Relaxed structures from a DFT study of acetylacetone (enol) adsorbed on amorphous Si2N2O with 1.7 NH2, 3.4 OH and 3.4 NH per nm²

They can include metastable forms and reference structures, such as a clean host or a free molecule. Learned potentials proposed many of the starting structures, and made any amorphous part.

A slab (C5H32N38O20Si35), relaxed in r2SCAN+rVV10 with the first 43 atoms held:
130
Lattice="10.922 0 0 0.0679 10.7905 0 0 0 33" pbc="T T F"
H 0.708 9.594 5
H 10.115 7.177 5.79
N 0.896 10.101 5.853
H 7.609 5.787 5.981
H 4.85 7.588 6.139
H 3.106 3.447 6.18
H 0.412 4.178 6.151
H 6.426 8.573 6.28
H 3.903 5.499 6.486
H 7.761 3.693 6.649
O 9.733 1.228 6.785
H 4.053 0.94 6.923
N 7.094 8.241 6.956
Si 10.594 10.637 6.956
N 2.712 3.195 7.079
Si 4.576 6.609 7.206
Si 7.427 6.565 7.23
Si 10.137 7.73 7.165
N 9.49 9.339 7.226
N 7.232 0.273 7.261
Si 1.631 9.395 7.302
H 3.095 9.39 7.338
N 7.762 3.068 7.436
Si 1.142 3.917 7.402
H 6.286 0.528 7.525
Si 8.35 1.5 7.583
N 0.922 7.84 7.628
Si 3.59 1.934 7.909
Si 7.85 9.495 7.861
N 6.018 6.035 8.082
N 8.939 6.819 8.06
N 0.775 10.541 8.269
N 3.588 7.161 8.469
O 0.424 2.97 8.571
N 1.164 5.246 8.554
Si 1.85 6.815 8.665
O 4.874 2.335 8.835
O 2.588 1.441 9.069
Si 8.107 3.356 9.133
N 8.503 1.684 9.304
N 9.365 4.446 9.44
Si 9.002 6.091 9.548
Si 0.161 4.258 9.594
Si 1.457 0.442 9.606
N 7.655 9.658 9.614
Si 6.164 5.468 9.731
N 6.687 3.829 9.954
Si 3.833 7.179 10.187
Si 7.767 0.537 10.257
Si 5.569 2.564 10.288
O 10.338 6.604 10.29
N 2.102 7.256 10.346
O 2.45 10.038 10.266
N 7.524 6.311 10.393
O 4.798 5.896 10.501
N 0.429 1.044 10.88
N 6.265 1.106 10.97
O 4.381 8.383 11.135
Si 1.803 8.784 11.058
N 0.131 9.108 11.056
O 4.595 3.36 11.294
N 0.42 4.02 11.323
Si 7.957 9.211 11.327
Si 10.426 7.641 11.546
N 8.798 10.73 11.54
Si 10.467 10.612 11.671
Si 0.829 2.418 11.867
Si 8.008 6.42 12.036
N 8.831 7.919 11.975
N 2.449 2.224 12.326
N 6.633 9.331 12.426
Si 5.923 0.177 12.456
Si 3.679 3.369 12.597
Si 10.742 5.074 12.713
N 0.363 6.744 12.702
N 2.296 8.691 12.712
Si 3.972 8.982 12.654
N 8.982 5.156 12.76
N 4.308 10.686 12.766
O 3.185 4.818 13.099
O 10.893 2.142 13.26
N 6.888 6.473 13.305
O 10.75 10.462 13.295
Si 3.244 1.133 13.426
O 6.602 1.008 13.7
Si 6.426 8.106 13.729
O 6.767 3.731 13.836
Si 1.371 7.68 13.77
N 4.369 2.427 13.885
N 4.747 8.188 13.934
Si 7.696 5.063 13.986
N 0.622 4.564 14.145
Si 0.339 0.872 14.223
H 4.214 7.419 14.336
Si 6.026 2.378 14.365
N 2.015 0.719 14.544
H 0.337 3.686 14.548
Si 2.252 5.017 14.454
H 10.775 9.082 14.527
N 2.356 6.683 14.761
O 0.501 8.474 14.909
O 7.253 8.499 15.08
H 2.26 0.175 15.367
H 3.353 3.396 15.45
H 9.526 0.851 15.605
O 10.484 0.936 15.649
N 8.129 5.192 15.618
O 2.85 4.182 15.72
H 2.277 6.954 15.736
H 6.676 8.779 15.814
H 8.761 5.934 15.885
N 6.358 2.26 16.037
H 8.326 4.341 16.125
H 6.176 1.383 16.501
H 6.112 3.032 16.64
H 6.204 6.611 16.776
H 4.589 5.849 16.902
O 5.282 8.966 17.013
H 4.188 10.016 17.043
H 0.645 9.914 17.142
O 3.229 10.335 17.211
C 5.266 6.596 17.327
C 4.62 7.944 17.34
C 2.594 9.258 17.64
C 3.25 8.054 17.727
C 1.172 9.474 17.991
H 2.716 7.177 18.065
H 0.687 8.543 18.272
H 5.471 6.291 18.358
H 1.11 10.188 18.816

A slab (C5H32N38O20Si35), relaxed in r2SCAN+rVV10 with the first 43 atoms held:
130
Lattice="10.922 0 0 0.0679 10.7905 0 0 0 33" pbc="T T F"
H 0.708 9.594 5
H 10.115 7.177 5.79
N 0.896 10.101 5.853
H 7.609 5.787 5.981
H 4.85 7.588 6.139
H 3.106 3.447 6.18
H 0.412 4.178 6.151
H 6.426 8.573 6.28
H 3.903 5.499 6.486
H 7.761 3.693 6.649
O 9.733 1.228 6.785
H 4.053 0.94 6.923
N 7.094 8.241 6.956
Si 10.594 10.637 6.956
N 2.712 3.195 7.079
Si 4.576 6.609 7.206
Si 7.427 6.565 7.23
Si 10.137 7.73 7.165
N 9.49 9.339 7.226
N 7.232 0.273 7.261
Si 1.631 9.395 7.302
H 3.095 9.39 7.338
N 7.762 3.068 7.436
Si 1.142 3.917 7.402
H 6.286 0.528 7.525
Si 8.35 1.5 7.583
N 0.922 7.84 7.628
Si 3.59 1.934 7.909
Si 7.85 9.495 7.861
N 6.018 6.035 8.082
N 8.939 6.819 8.06
N 0.775 10.541 8.269
N 3.588 7.161 8.469
O 0.424 2.97 8.571
N 1.164 5.246 8.554
Si 1.85 6.815 8.665
O 4.874 2.335 8.835
O 2.588 1.441 9.069
Si 8.107 3.356 9.133
N 8.503 1.684 9.304
N 9.365 4.446 9.44
Si 9.002 6.091 9.548
Si 0.161 4.258 9.594
Si 1.457 0.443 9.606
N 7.654 9.659 9.614
Si 6.164 5.469 9.731
N 6.686 3.829 9.954
Si 3.833 7.179 10.187
Si 7.766 0.537 10.257
Si 5.568 2.564 10.289
O 10.338 6.604 10.29
N 2.101 7.256 10.346
O 2.45 10.038 10.266
N 7.525 6.311 10.393
O 4.798 5.897 10.502
N 0.429 1.044 10.88
N 6.265 1.107 10.97
O 4.381 8.383 11.136
Si 1.802 8.784 11.058
N 0.131 9.108 11.056
O 4.594 3.36 11.294
N 0.419 4.02 11.323
Si 7.957 9.211 11.327
Si 10.426 7.641 11.546
N 8.798 10.73 11.54
Si 10.467 10.613 11.671
Si 0.829 2.418 11.866
Si 8.008 6.42 12.036
N 8.831 7.92 11.975
N 2.449 2.225 12.326
N 6.632 9.332 12.426
Si 5.923 0.177 12.456
Si 3.679 3.37 12.597
Si 10.742 5.074 12.713
N 0.362 6.744 12.703
N 2.295 8.692 12.712
Si 3.971 8.982 12.655
N 8.982 5.157 12.76
N 4.308 10.687 12.766
O 3.185 4.82 13.099
O 10.892 2.143 13.259
N 6.887 6.474 13.304
O 10.75 10.462 13.294
Si 3.244 1.135 13.426
O 6.601 1.008 13.701
Si 6.426 8.106 13.729
O 6.768 3.731 13.835
Si 1.369 7.681 13.771
N 4.369 2.428 13.885
N 4.747 8.189 13.934
Si 7.694 5.064 13.986
N 0.622 4.564 14.145
Si 0.338 0.873 14.222
H 4.214 7.42 14.337
Si 6.026 2.379 14.365
N 2.014 0.722 14.544
H 0.337 3.686 14.548
Si 2.252 5.018 14.455
H 10.771 9.081 14.527
N 2.355 6.684 14.762
O 0.499 8.474 14.909
O 7.254 8.498 15.08
H 2.26 0.184 15.37
H 3.353 3.397 15.452
H 9.524 0.852 15.603
O 10.482 0.936 15.647
N 8.124 5.198 15.619
O 2.85 4.184 15.721
H 2.274 6.955 15.736
H 6.679 8.791 15.81
H 8.747 5.948 15.885
N 6.357 2.264 16.038
H 8.33 4.349 16.126
H 6.169 1.389 16.505
H 6.115 3.039 16.637
H 6.196 6.636 16.772
H 4.576 5.884 16.882
O 5.286 8.994 17.01
H 4.199 10.051 17.049
H 0.647 9.935 17.139
O 3.242 10.376 17.221
C 5.254 6.623 17.317
C 4.617 7.976 17.336
C 2.6 9.302 17.646
C 3.249 8.093 17.726
C 1.181 9.525 17.998
H 2.71 7.218 18.063
H 5.449 6.308 18.347
H 0.7 8.602 18.311
H 1.119 10.266 18.799

A slab (C5H32N38O20Si35), relaxed in r2SCAN+rVV10 with the first 43 atoms held:
130
Lattice="10.922 0 0 0.0679 10.7905 0 0 0 33" pbc="T T F"
H 0.708 9.594 5
H 10.115 7.177 5.79
N 0.896 10.101 5.853
H 7.609 5.787 5.981
H 4.85 7.588 6.139
H 3.106 3.447 6.18
H 0.412 4.178 6.151
H 6.426 8.573 6.28
H 3.903 5.499 6.486
H 7.761 3.693 6.649
O 9.733 1.228 6.785
H 4.053 0.94 6.923
N 7.094 8.241 6.956
Si 10.594 10.637 6.956
N 2.712 3.195 7.079
Si 4.576 6.609 7.206
Si 7.427 6.565 7.23
Si 10.137 7.73 7.165
N 9.49 9.339 7.226
N 7.232 0.273 7.261
Si 1.631 9.395 7.302
H 3.095 9.39 7.338
N 7.762 3.068 7.436
Si 1.142 3.917 7.402
H 6.286 0.528 7.525
Si 8.35 1.5 7.583
N 0.922 7.84 7.628
Si 3.59 1.934 7.909
Si 7.85 9.495 7.861
N 6.018 6.035 8.082
N 8.939 6.819 8.06
N 0.775 10.541 8.269
N 3.588 7.161 8.469
O 0.424 2.97 8.571
N 1.164 5.246 8.554
Si 1.85 6.815 8.665
O 4.874 2.335 8.835
O 2.588 1.441 9.069
Si 8.107 3.356 9.133
N 8.503 1.684 9.304
N 9.365 4.446 9.44
Si 9.002 6.091 9.548
Si 0.161 4.258 9.594
Si 1.458 0.44 9.607
N 7.65 9.655 9.613
Si 6.161 5.465 9.728
N 6.687 3.828 9.954
Si 3.833 7.178 10.189
Si 7.763 0.535 10.252
Si 5.57 2.561 10.288
O 10.336 6.605 10.293
N 2.102 7.259 10.348
O 2.45 10.036 10.268
N 7.522 6.308 10.387
O 4.795 5.891 10.498
N 0.429 1.041 10.883
N 6.265 1.104 10.964
O 4.389 8.375 11.143
Si 1.805 8.784 11.069
N 0.133 9.108 11.073
O 4.602 3.354 11.3
N 0.422 4.017 11.322
Si 7.957 9.213 11.329
N 8.796 10.731 11.533
Si 10.423 7.639 11.553
Si 10.462 10.614 11.675
Si 0.833 2.414 11.866
Si 7.997 6.414 12.03
N 8.823 7.913 11.974
N 2.45 2.219 12.325
N 6.64 9.345 12.437
Si 5.928 0.19 12.461
Si 3.675 3.366 12.594
Si 10.748 5.073 12.707
N 0.364 6.742 12.705
N 2.304 8.696 12.72
Si 3.983 8.981 12.661
N 8.982 5.153 12.753
N 4.315 10.689 12.765
O 3.167 4.811 13.085
O 10.904 2.151 13.266
N 6.87 6.452 13.292
O 10.711 10.476 13.305
Si 3.242 1.126 13.424
O 6.607 1.045 13.687
Si 6.448 8.104 13.719
Si 1.374 7.678 13.779
N 4.357 2.43 13.891
N 4.774 8.211 13.949
O 6.747 3.766 13.973
Si 7.723 5.068 13.991
Si 0.325 0.877 14.23
N 0.605 4.576 14.156
Si 6.004 2.374 14.409
H 4.26 7.442 14.371
N 2.007 0.67 14.52
H 0.348 3.672 14.52
Si 2.247 5.022 14.454
H 10.786 9.123 14.463
N 2.339 6.675 14.756
O 0.475 8.495 14.878
O 7.341 8.51 15.027
H 2.272 10.71 15.173
H 3.432 3.42 15.33
H 7.757 7.76 15.469
N 8.34 5.316 15.561
H 9.323 5.549 15.619
H 9.537 0.89 15.65
O 10.496 0.97 15.662
O 2.853 4.127 15.674
H 2.586 7.036 15.677
N 6.262 2.186 16.086
H 8.097 4.657 16.286
H 5.953 1.308 16.485
H 5.975 2.943 16.69
H 3.974 9.589 16.833
O 3.148 8.296 17.003
O 4.103 10.593 16.982
H 2.729 2.202 17.102
H 0.376 7.751 17.151
C 2.985 0.186 17.689
C 2.164 8.716 17.666
C 2.94 1.631 18.01
C 1.058 7.768 18.007
H 1.457 6.764 18.144
C 2.076 10.083 18.055
H 3.909 1.963 18.388
H 1.222 10.435 18.614
H 2.164 1.849 18.739
H 0.502 8.085 18.888

A slab (C5H32N38O20Si35), relaxed in r2SCAN+rVV10 with the first 43 atoms held:
130
Lattice="10.922 0 0 0.0679 10.7905 0 0 0 33" pbc="T T F"
H 0.708 9.594 5
H 10.115 7.177 5.79
N 0.896 10.101 5.853
H 7.609 5.787 5.981
H 4.85 7.588 6.139
H 3.106 3.447 6.18
H 0.412 4.178 6.151
H 6.426 8.573 6.28
H 3.903 5.499 6.486
H 7.761 3.693 6.649
O 9.733 1.228 6.785
H 4.053 0.94 6.923
N 7.094 8.241 6.956
Si 10.594 10.637 6.956
N 2.712 3.195 7.079
Si 4.576 6.609 7.206
Si 7.427 6.565 7.23
Si 10.137 7.73 7.165
N 9.49 9.339 7.226
N 7.232 0.273 7.261
Si 1.631 9.395 7.302
H 3.095 9.39 7.338
N 7.762 3.068 7.436
Si 1.142 3.917 7.402
H 6.286 0.528 7.525
Si 8.35 1.5 7.583
N 0.922 7.84 7.628
Si 3.59 1.934 7.909
Si 7.85 9.495 7.861
N 6.018 6.035 8.082
N 8.939 6.819 8.06
N 0.775 10.541 8.269
N 3.588 7.161 8.469
O 0.424 2.97 8.571
N 1.164 5.246 8.554
Si 1.85 6.815 8.665
O 4.874 2.335 8.835
O 2.588 1.441 9.069
Si 8.107 3.356 9.133
N 8.503 1.684 9.304
N 9.365 4.446 9.44
Si 9.002 6.091 9.548
Si 0.161 4.258 9.594
Si 1.455 0.441 9.611
N 7.655 9.656 9.615
Si 6.16 5.465 9.726
N 6.688 3.829 9.953
Si 3.833 7.178 10.188
Si 7.77 0.535 10.255
Si 5.572 2.563 10.286
O 10.334 6.61 10.294
N 2.101 7.258 10.348
O 2.445 10.036 10.275
N 7.521 6.311 10.38
O 4.795 5.891 10.496
N 0.426 1.037 10.892
N 6.269 1.106 10.961
O 4.389 8.373 11.143
Si 1.802 8.781 11.072
N 0.132 9.111 11.09
O 4.604 3.367 11.292
N 0.415 4.019 11.324
Si 7.956 9.214 11.332
N 8.797 10.73 11.54
Si 10.418 7.642 11.557
Si 10.463 10.615 11.703
Si 0.829 2.415 11.868
Si 7.989 6.417 12.022
N 8.818 7.913 11.977
N 2.453 2.233 12.305
N 6.636 9.34 12.437
Si 5.931 0.188 12.453
Si 3.673 3.382 12.581
Si 10.738 5.074 12.705
N 8.973 5.156 12.75
N 0.358 6.742 12.708
N 2.309 8.679 12.723
Si 3.987 8.983 12.659
N 4.316 10.692 12.744
O 3.159 4.828 13.078
O 10.915 2.151 13.272
N 6.846 6.446 13.267
O 10.712 10.474 13.335
Si 3.245 1.133 13.393
O 6.607 1.044 13.679
Si 6.439 8.094 13.718
Si 1.377 7.669 13.779
N 4.352 2.44 13.873
O 6.729 3.76 13.935
Si 7.699 5.064 13.969
N 4.769 8.223 13.956
N 0.589 4.58 14.16
Si 0.329 0.881 14.251
Si 5.994 2.372 14.386
Si 2.239 5.009 14.446
H 4.234 7.488 14.415
N 2.027 0.67 14.494
H 0.333 3.671 14.515
H 10.789 9.097 14.539
N 2.352 6.672 14.783
O 0.498 8.464 14.913
O 7.324 8.458 15.042
H 2.303 10.724 15.159
H 3.352 3.345 15.324
H 7.791 7.7 15.417
N 8.302 5.337 15.54
H 9.302 5.47 15.616
O 10.48 0.948 15.66
O 2.826 4.095 15.66
H 2.159 6.865 15.761
N 6.217 2.171 16.071
H 10.815 1.59 16.322
H 7.976 4.751 16.295
H 6.306 1.216 16.389
H 5.639 2.698 16.709
H 1.076 4.402 17.237
H 8.367 2.365 17.333
O 0.216 3.015 17.333
H 10.758 7.695 17.27
O 1.095 5.396 17.406
C 10.11 3.406 17.946
C 10.887 5.719 17.998
C 9.008 2.432 18.221
C 10.727 7.174 18.233
C 9.948 4.771 18.326
H 9.418 1.439 18.396
H 9.792 7.399 18.739
H 9.044 5.083 18.828
H 0.644 7.549 18.823
H 8.389 2.744 19.061
